Relaxed surfaces of Cd2Ta2O7 (Fd-3m)

Miller indices refer to the conventional cell with roughly a = 10.4 Å. A slab's termination, or an adsorbate's site, needn't be the most stable one. Unless it was free, the lattice is the bulk crystal's, which may come from another functional.

A (111) slab (16 Cd, 56 O and 16 Ta atoms), relaxed in r2SCAN with the first 32 atoms held:
88
Lattice="7.3476 0 0 0 12.7264 0 0 0 26.8985" pbc="T T F"
Cd 1.837 1.061 11.542
Ta 5.511 1.061 11.542
Ta 0 4.242 11.542
Ta 3.674 4.242 11.542
Ta 1.837 7.424 11.542
Cd 5.511 7.424 11.542
Ta 0 10.605 11.542
Ta 3.674 10.605 11.542
O 1.837 3.666 11.949
O 0.419 6.121 11.949
O 3.255 6.121 11.949
O 5.511 10.029 11.949
O 4.093 12.484 11.949
O 6.928 12.484 11.949
O 5.511 1.545 13.449
O 4.093 4 13.449
O 6.928 4 13.449
O 1.837 7.908 13.449
O 0.419 10.363 13.449
O 3.255 10.363 13.449
O 1.837 1.061 13.792
O 5.511 7.424 13.792
Cd 0 0 14.541
Cd 3.674 0 14.541
Cd 1.837 3.182 14.541
Ta 5.511 3.182 14.541
Cd 0 6.363 14.541
Cd 3.674 6.363 14.541
Ta 1.837 9.545 14.541
Cd 5.511 9.545 14.541
O 1.837 5.303 15.291
O 5.511 11.666 15.291
O 5.461 11.713 6.991
O 2.769 6.28 7.316
O 1.815 3.466 7.652
O 5.497 3.195 8.091
O 1.785 9.478 8.078
Ta 1.992 5.132 8.495
Cd 3.429 8.155 8.503
Cd 3.631 2.229 8.551
Cd 0.068 2.331 8.585
Cd 5.548 5.226 8.715
Cd 1.838 11.508 8.695
Ta 5.489 11.679 8.738
Cd 0.087 8.406 8.752
O 1.86 0.919 9.226
O 5.512 7.4 9.184
O 5.503 0.662 9.504
O 4 10.826 9.504
O 6.983 10.802 9.497
O 0.336 4.645 9.587
O 3.405 4.605 9.598
O 1.714 6.874 9.657
O 6.939 2.346 11.08
O 4.082 2.354 11.073
O 0.387 8.742 11.117
O 3.256 8.744 11.088
O 1.831 11.182 11.107
O 5.507 4.819 11.166
O 3.989 2.212 15.59
O 6.859 2.35 15.568
O 3.194 8.83 15.608
O 1.86 11.377 15.58
O 5.32 4.749 15.678
O 0.341 8.925 15.656
O 6.689 6.727 16.457
O 1.783 2.875 17.152
O 0.232 0.23 17.277
O 3.938 6.629 17.279
Cd 2.086 5.232 17.443
O 5.412 9.198 17.369
Ta 1.724 11.633 17.447
Ta 3.68 2.237 17.452
Cd 5.729 11.46 17.459
Ta 5.584 5.515 17.578
Ta 7.164 8.28 17.562
O 2.905 0.469 17.75
Ta 0.011 2.185 17.873
O 5.395 1.693 17.995
O 4.054 4.079 18.013
O 6.852 4.167 17.966
O 1.624 7.878 17.954
Ta 3.564 8.505 17.968
O 0.371 10.352 17.989
O 3.122 10.483 17.973
O 6.324 6.931 18.73
O 0.549 1.93 19.496
O 3.865 8.294 19.647

A (211) slab (20 Cd, 70 O and 20 Ta atoms), relaxed in r2SCAN:
110
Lattice="7.3476 0 0 0 17.9978 0 0 0 25.5053" pbc="T T F"
O 5.361 8.45 7.177
O 2.555 1.173 7.278
Ta 3.49 2.679 7.453
O 7.3 0.412 7.628
O 3.51 14.299 7.662
Cd 3.43 12.213 7.848
O 5.076 2.125 7.943
O 1.015 15.894 8.04
Ta 1.399 17.751 8.491
O 2.074 10.909 8.712
O 5.369 11.062 8.718
O 1.862 6.697 8.771
Cd 1.948 8.808 8.786
Ta 5.508 9.167 8.766
Cd 5.51 17.947 8.831
O 3.371 17.009 8.906
O 2.959 3.543 8.955
O 5.668 15.54 9.059
Ta 3.708 15.129 9.287
O 0.151 3.528 9.536
Ta 0.143 15.16 9.639
Cd 0.116 5.881 9.75
O 7.038 8.486 9.687
O 7.046 13.212 9.711
Cd 3.595 6.053 9.823
O 4.115 8.476 9.813
O 1.89 1.202 9.864
O 4.178 13.192 9.92
O 0.453 17.143 10.052
O 2.003 14.642 10.182
Ta 1.595 2.942 10.516
Ta 5.634 12.162 10.48
Cd 5.523 3.014 10.638
O 5.463 5.276 10.615
Cd 1.896 12.02 10.595
O 5.422 0.839 10.852
O 6.967 10.798 11.14
O 1.923 4.838 11.161
O 1.923 9.324 11.192
O 4.269 10.837 11.35
O 4.216 15.546 11.399
O 7.035 15.296 11.516
Ta 0.068 8.982 11.668
Cd 3.648 17.944 11.738
O 3.278 2.611 11.822
O 0.467 7.067 11.901
Ta 3.735 9.092 11.881
O 0.483 2.427 12.025
O 3.337 7.105 11.967
Cd 7.263 17.994 11.982
O 5.654 13.06 12.198
O 5.597 8.545 12.279
O 1.891 12.704 12.655
Ta 1.935 5.999 12.753
Cd 5.516 5.999 12.753
Cd 1.851 14.998 12.753
Ta 5.473 14.998 12.753
O 1.891 17.292 12.85
O 5.597 3.453 13.226
O 5.654 16.936 13.307
O 3.337 4.893 13.538
O 0.483 9.572 13.48
Cd 7.263 12.002 13.523
Ta 3.735 2.906 13.624
O 0.467 4.932 13.604
O 3.278 9.388 13.684
Ta 0.068 3.017 13.838
Cd 3.648 12.053 13.767
O 7.035 14.7 13.989
O 4.216 14.451 14.107
O 4.269 1.161 14.156
O 1.923 2.675 14.313
O 1.923 7.16 14.344
O 6.967 1.201 14.365
O 5.422 11.159 14.654
O 5.463 6.723 14.89
Cd 5.523 8.984 14.867
Cd 1.896 17.977 14.911
Ta 1.595 9.057 14.99
Ta 5.634 17.835 15.025
O 2.003 15.354 15.323
O 0.453 12.853 15.453
O 1.89 10.797 15.642
O 4.178 16.805 15.585
O 4.115 3.523 15.692
Cd 3.595 5.946 15.683
O 7.038 3.512 15.818
Cd 0.116 6.118 15.756
O 7.046 16.785 15.794
Ta 0.143 14.837 15.866
O 0.151 8.471 15.969
Ta 3.708 14.867 16.218
O 5.668 14.457 16.446
O 2.959 8.456 16.55
O 3.371 12.987 16.6
Ta 5.508 2.832 16.739
Cd 1.948 3.191 16.72
O 1.862 5.302 16.734
Cd 5.51 12.049 16.675
O 5.369 0.937 16.787
O 2.074 1.089 16.793
Ta 1.399 12.245 17.014
O 1.015 14.103 17.466
O 5.076 9.873 17.562
Cd 3.43 17.783 17.657
O 3.51 15.697 17.843
O 7.3 11.587 17.877
Ta 3.49 9.319 18.052
O 2.555 10.825 18.227
O 5.361 3.549 18.328

A (111) slab (8 Cd, 28 O and 8 Ta atoms), relaxed in r2SCAN with the first 18 atoms held:
44
Lattice="7.3476 0 0 -3.6738 6.3632 0 0 0 25.3987" pbc="T T F"
O 4.093 0.242 11.134
O 6.928 0.242 11.134
O 5.511 2.698 11.134
Ta 0 2.121 11.542
Ta 3.674 2.121 11.542
Cd -1.837 5.303 11.542
Ta 1.837 5.303 11.542
O 1.837 1.545 11.949
O 0.419 4 11.949
O 3.255 4 11.949
O -0.419 1.879 13.449
O 4.093 1.879 13.449
O 1.837 5.787 13.449
O -1.837 5.303 13.792
Cd 1.837 1.061 14.541
Ta 5.511 1.061 14.541
Cd 0 4.242 14.541
Cd 3.674 4.242 14.541
O 1.837 1.405 7.665
O 0.298 4.07 7.665
O 3.375 4.07 7.665
O 5.511 1.061 8.212
Ta 1.837 3.182 8.365
Cd -1.837 3.24 8.465
Cd -3.624 6.334 8.465
Cd -0.05 6.334 8.465
O -1.837 5.303 9.36
O 0.492 2.405 9.776
O 3.182 2.405 9.776
O 1.837 4.735 9.776
O 1.837 3.182 15.324
O 4.061 0.223 15.868
O 6.961 0.223 15.868
O 5.511 2.735 15.868
Cd 1.837 3.182 17.546
Ta 3.736 0.036 17.671
Ta 7.286 0.036 17.671
Ta 5.511 3.11 17.671
O 1.837 0.495 17.878
O -0.49 4.525 17.878
O 4.163 4.525 17.878
O -0.478 1.845 18.282
O 4.151 1.845 18.282
O 1.837 5.854 18.282

A (331) slab (20 Cd, 70 O and 20 Ta atoms), relaxed in r2SCAN with the first 44 atoms held:
110
Lattice="7.3476 0 0 3.6738 16.0137 0 0 0 26.6833" pbc="T T F"
O 1.837 1.53 11.162
Ta 3.674 0.843 11.324
Ta 7.348 0.843 11.324
Cd 5.511 8.85 11.324
Ta 9.184 8.85 11.324
O 5.511 0.156 11.486
O 3.255 7.682 12.03
O 7.767 7.682 12.03
O 5.511 13.641 12.082
O 9.184 13.064 12.218
O 4.093 2.432 12.406
O 6.928 2.432 12.406
Cd 1.837 3.793 12.516
Ta 5.511 3.793 12.516
Cd 3.674 11.8 12.516
Cd 7.348 11.8 12.516
O 4.093 5.153 12.626
O 6.928 5.153 12.626
O 5.511 10.535 12.814
O 9.184 9.958 12.95
O 4.093 15.918 13.002
O 6.928 15.918 13.002
O 5.511 7.43 13.546
Ta 3.674 6.743 13.708
Ta 7.348 6.743 13.708
Ta 5.511 14.749 13.708
Cd 9.184 14.749 13.708
O 1.837 6.055 13.87
O 4.093 13.581 14.414
O 6.928 13.581 14.414
O 5.511 3.527 14.466
O 1.837 2.95 14.602
O 3.255 8.332 14.79
O 7.767 8.332 14.79
Cd 3.674 1.686 14.9
Cd 7.348 1.686 14.9
Cd 5.511 9.692 14.9
Ta 9.184 9.692 14.9
O 3.255 11.053 15.01
O 7.767 11.053 15.01
O 5.511 0.421 15.198
O 5.511 15.858 15.334
O 4.093 5.804 15.386
O 6.928 5.804 15.386
O 3.365 6.99 7.403
O 7.657 6.99 7.403
O 1.837 1.153 7.745
Cd 5.511 7.099 7.661
O 3.117 9.59 7.736
O 7.904 9.59 7.736
Ta 1.837 7.998 7.796
Cd 3.767 15.993 8.012
Cd 7.254 15.993 8.012
O 5.511 14.196 8.174
O 9.184 15.127 8.234
O 4.023 4.067 8.314
O 6.998 4.067 8.314
O 5.511 10.814 8.52
O 9.184 11.766 8.703
Cd 1.837 3.004 8.835
Ta 3.606 10.944 8.944
Ta 7.416 10.944 8.944
Ta 5.511 3.19 9.026
O 4.196 1.757 9.673
O 6.825 1.757 9.673
O 1.837 7.754 9.674
O 5.511 7.1 9.922
Cd 3.66 5.78 9.988
Cd 7.361 5.78 9.988
O 4.032 12.526 10.026
O 6.989 12.526 10.026
Ta 5.511 13.885 9.971
Cd 9.184 14.017 10.124
O 4.113 15.239 10.329
O 6.908 15.239 10.329
O 1.837 4.668 10.468
O 3.334 9.94 10.53
O 7.687 9.94 10.53
O 5.511 4.2 10.606
O 9.184 13.406 15.902
Cd 1.837 4.725 15.957
Ta 3.669 12.602 16.135
Ta 7.352 12.602 16.135
Ta 5.511 4.783 16.206
O 5.511 12.018 16.329
O 5.511 8.688 16.87
O 9.184 9.344 16.851
Cd 9.184 15.344 16.979
O 3.66 0.903 17.148
O 7.361 0.903 17.148
O 4.032 3.522 17.076
O 6.99 3.522 17.076
Cd 3.685 7.466 17.207
Cd 7.336 7.466 17.207
Ta 5.511 15.559 17.237
O 1.837 6.407 17.266
O 4.104 14.319 17.265
O 6.917 14.319 17.265
O 5.511 5.864 17.677
O 3.1 11.775 17.73
O 7.922 11.775 17.73
Ta 3.596 2.28 18.345
Ta 7.425 2.28 18.345
Ta 9.184 10.344 18.421
O 1.837 3.144 18.718
Cd 5.511 9.919 18.692
O 1.837 0.727 18.804
O 5.511 2.172 19.032
O 3.396 9.632 19.216
O 7.626 9.632 19.216

A (100) slab (8 Cd, 28 O and 8 Ta atoms), relaxed in r2SCAN with the first 15 atoms held:
44
Lattice="7.3476 0 0 0 7.3476 0 0 0 25.291" pbc="T T F"
Cd 1.837 1.837 11.347
Ta 5.511 1.837 11.347
Cd 1.837 5.511 11.347
Ta 5.511 5.511 11.347
O 5.511 3.674 12.053
O 4.093 1.418 12.646
O 6.928 1.418 12.646
O 1.837 3.674 12.646
O 4.093 5.93 12.646
O 6.928 5.93 12.646
O 1.837 0 13.238
Ta 0 0 13.944
Ta 3.674 0 13.944
Cd 0 3.674 13.944
Cd 3.674 3.674 13.944
O 7.333 1.555 7.777
O 5.506 3.666 7.831
O 3.686 5.793 7.767
O 1.837 3.67 8.359
Ta 3.757 4.144 8.549
Ta 7.262 3.207 8.556
Cd 3.674 0.232 9.007
Cd 0.005 7.11 9.001
O 4.179 2.279 9.797
O 6.848 5.061 9.775
O 1.838 0.004 10.14
O 7.117 2.404 10.217
O 3.904 4.943 10.209
O 5.516 0 10.474
O 5.533 7.236 14.616
O 0.562 5.7 14.888
O 3.159 1.411 15.089
O 5.542 3.549 15.107
O 3.323 5.839 15.181
O 0.546 1.214 15.254
Cd 5.286 5.461 16.19
O 2.07 3.689 16.275
Ta 1.401 5.431 16.542
Ta 2.123 1.669 16.854
Cd 5.88 2.26 17.055
O 2.107 7.043 17.234
O 7.097 5.249 17.338
O 3.769 2.007 17.659
O 0.542 2.032 17.782
